Relaxed structures: GeIBr2

Hydrostatic pressure was applied to GeIBr2. The atoms and the lattice relaxed at each pressure.

GeIBr2 (C2/m), relaxed in rVV10 (our DFT code):
{"group": "C2/m", "cell": {"a": 6.938, "b": 11.549, "c": 7.868, "beta": 109.9}, "sites": [["Br", "8j", 0.2487, 0.3331, 0.7276], ["Ge", "4i", 0.0515, 0, 0.1681], ["I", "4i", 0.2327, 0.5, 0.2593]]}

GeIBr2 (C2/m), relaxed in r2SCAN+rVV10 (our DFT code):
{"group": "C2/m", "cell": {"a": 6.968, "b": 11.639, "c": 7.841, "beta": 109.69}, "sites": [["Br", "8j", 0.2457, 0.1616, 0.2683], ["Ge", "4i", 0.051, 0, 0.1648], ["I", "4i", 0.241, 0.5, 0.2567]]}

GeIBr2 (C2/m), relaxed in optB88-vdW (CP2K):
{"group": "C2/m", "cell": {"a": 7.023, "b": 11.657, "c": 7.926, "beta": 109.82}, "sites": [["Br", "8j", 0.2478, 0.1646, 0.27], ["Ge", "4i", 0.0508, 0, 0.1663], ["I", "4i", 0.2357, 0.5, 0.2571]]}

GeIBr2 (C2/m), at 2 GPa, relaxed in rVV10 (our DFT code):
{"group": "C2/m", "cell": {"a": 6.686, "b": 11.146, "c": 7.471, "beta": 110.01}, "sites": [["Br", "8j", 0.2406, 0.3253, 0.7276], ["Ge", "4i", 0.0564, 0, 0.174], ["I", "4i", 0.2248, 0.5, 0.265]]}

GeIBr2 (C2/m), at 2 GPa, relaxed in r2SCAN+rVV10 (our DFT code):
{"group": "C2/m", "cell": {"a": 6.667, "b": 11.137, "c": 7.43, "beta": 109.92}, "sites": [["Br", "8j", 0.2442, 0.3296, 0.7286], ["Ge", "4i", 0.0556, 0, 0.1715], ["I", "4i", 0.231, 0.5, 0.2633]]}

GeIBr2 (C2/m), at 2 GPa, relaxed in optB88-vdW (CP2K):
{"group": "C2/m", "cell": {"a": 6.741, "b": 11.198, "c": 7.509, "beta": 110.06}, "sites": [["Br", "8j", 0.2428, 0.327, 0.7281], ["Ge", "4i", 0.0555, 0, 0.1725], ["I", "4i", 0.2267, 0.5, 0.2627]]}

GeIBr2 (C2/m), at 4 GPa, relaxed in HSE06+D3 (VASP):
{"group": "C2/m", "cell": {"a": 6.545, "b": 10.912, "c": 7.291, "beta": 110.03}, "sites": [["Br", "8j", 0.2408, 0.3268, 0.7278], ["Ge", "4i", 0.057, 0, 0.1738], ["I", "4i", 0.228, 0.5, 0.2653]]}

GeIBr2 (C2/m), at 4 GPa, relaxed in rVV10 (our DFT code):
{"group": "C2/m", "cell": {"a": 6.547, "b": 10.94, "c": 7.198, "beta": 109.86}, "sites": [["Br", "8j", 0.2365, 0.3205, 0.7309], ["Ge", "4i", 0.0607, 0, 0.1784], ["I", "4i", 0.2205, 0.5, 0.2682]]}

GeIBr2 (C2/m), at 4 GPa, relaxed in r2SCAN+D3(BJ) (our DFT code):
{"group": "C2/m", "cell": {"a": 6.526, "b": 10.916, "c": 7.204, "beta": 109.85}, "sites": [["Br", "8j", 0.2402, 0.3253, 0.73], ["Ge", "4i", 0.0586, 0, 0.175], ["I", "4i", 0.2265, 0.5, 0.2663]]}

GeIBr2 (C2/m), at 4 GPa, relaxed in r2SCAN+rVV10 (our DFT code):
{"group": "C2/m", "cell": {"a": 6.514, "b": 10.904, "c": 7.172, "beta": 109.81}, "sites": [["Br", "8j", 0.2397, 0.3247, 0.7305], ["Ge", "4i", 0.0593, 0, 0.1756], ["I", "4i", 0.226, 0.5, 0.2669]]}

GeIBr2 (C2/m), at 4 GPa, relaxed in optB88-vdW (CP2K):
{"group": "C2/m", "cell": {"a": 6.593, "b": 10.975, "c": 7.233, "beta": 109.95}, "sites": [["Br", "8j", 0.2386, 0.3221, 0.7308], ["Ge", "4i", 0.0595, 0, 0.1767], ["I", "4i", 0.2219, 0.5, 0.2658]]}

GeIBr2 (C2/m), at 6 GPa, relaxed in HSE06+D3 (VASP):
{"group": "C2/m", "cell": {"a": 6.419, "b": 10.735, "c": 7.06, "beta": 109.89}, "sites": [["Br", "8j", 0.2368, 0.3227, 0.7301], ["Ge", "4i", 0.0607, 0, 0.1778], ["I", "4i", 0.2241, 0.5, 0.2688]]}

GeIBr2 (C2/m), at 6 GPa, relaxed in rVV10 (our DFT code):
{"group": "C2/m", "cell": {"a": 6.451, "b": 10.806, "c": 6.976, "beta": 109.74}, "sites": [["Br", "8j", 0.2337, 0.317, 0.7346], ["Ge", "4i", 0.065, 0, 0.1825], ["I", "4i", 0.2174, 0.5, 0.2701]]}

GeIBr2 (C2/m), at 6 GPa, relaxed in r2SCAN+D3(BJ) (our DFT code):
{"group": "C2/m", "cell": {"a": 6.416, "b": 10.757, "c": 6.994, "beta": 109.71}, "sites": [["Br", "8j", 0.2371, 0.3216, 0.7327], ["Ge", "4i", 0.0621, 0, 0.1786], ["I", "4i", 0.2229, 0.5, 0.2688]]}

GeIBr2 (C2/m), at 6 GPa, relaxed in r2SCAN+rVV10 (our DFT code):
{"group": "C2/m", "cell": {"a": 6.407, "b": 10.751, "c": 6.967, "beta": 109.68}, "sites": [["Br", "8j", 0.2367, 0.3211, 0.7332], ["Ge", "4i", 0.0627, 0, 0.1792], ["I", "4i", 0.2224, 0.5, 0.2692]]}

GeIBr2 (C2/m), at 6 GPa, relaxed in optB88-vdW (CP2K):
{"group": "C2/m", "cell": {"a": 6.49, "b": 10.83, "c": 7.008, "beta": 109.83}, "sites": [["Br", "8j", 0.2355, 0.3184, 0.7343], ["Ge", "4i", 0.0636, 0, 0.1807], ["I", "4i", 0.2186, 0.5, 0.268]]}

GeIBr2 (C2/m), at 8 GPa, relaxed in HSE06+D3 (VASP):
{"group": "C2/m", "cell": {"a": 6.326, "b": 10.602, "c": 6.868, "beta": 109.72}, "sites": [["Br", "8j", 0.234, 0.3194, 0.733], ["Ge", "4i", 0.0642, 0, 0.1813], ["I", "4i", 0.221, 0.5, 0.2711]]}

GeIBr2 (C2/m), at 8 GPa, relaxed in rVV10 (our DFT code):
{"group": "C2/m", "cell": {"a": 6.376, "b": 10.707, "c": 6.794, "beta": 109.69}, "sites": [["Br", "8j", 0.2318, 0.3141, 0.7378], ["Ge", "4i", 0.0687, 0, 0.1864], ["I", "4i", 0.2146, 0.5, 0.2712]]}

GeIBr2 (C2/m), at 8 GPa, relaxed in r2SCAN+D3(BJ) (our DFT code):
{"group": "C2/m", "cell": {"a": 6.332, "b": 10.641, "c": 6.817, "beta": 109.59}, "sites": [["Br", "8j", 0.2349, 0.3186, 0.7354], ["Ge", "4i", 0.0653, 0, 0.182], ["I", "4i", 0.2199, 0.5, 0.2705]]}

GeIBr2 (C2/m), at 8 GPa, relaxed in r2SCAN+rVV10 (our DFT code):
{"group": "C2/m", "cell": {"a": 6.326, "b": 10.639, "c": 6.794, "beta": 109.57}, "sites": [["Br", "8j", 0.2346, 0.3182, 0.736], ["Ge", "4i", 0.0659, 0, 0.1826], ["I", "4i", 0.2194, 0.5, 0.2707]]}

GeIBr2 (C2/m), at 8 GPa, relaxed in optB88-vdW (CP2K):
{"group": "C2/m", "cell": {"a": 6.41, "b": 10.724, "c": 6.821, "beta": 109.79}, "sites": [["Br", "8j", 0.2336, 0.3153, 0.7373], ["Ge", "4i", 0.0673, 0, 0.1846], ["I", "4i", 0.2157, 0.5, 0.2693]]}
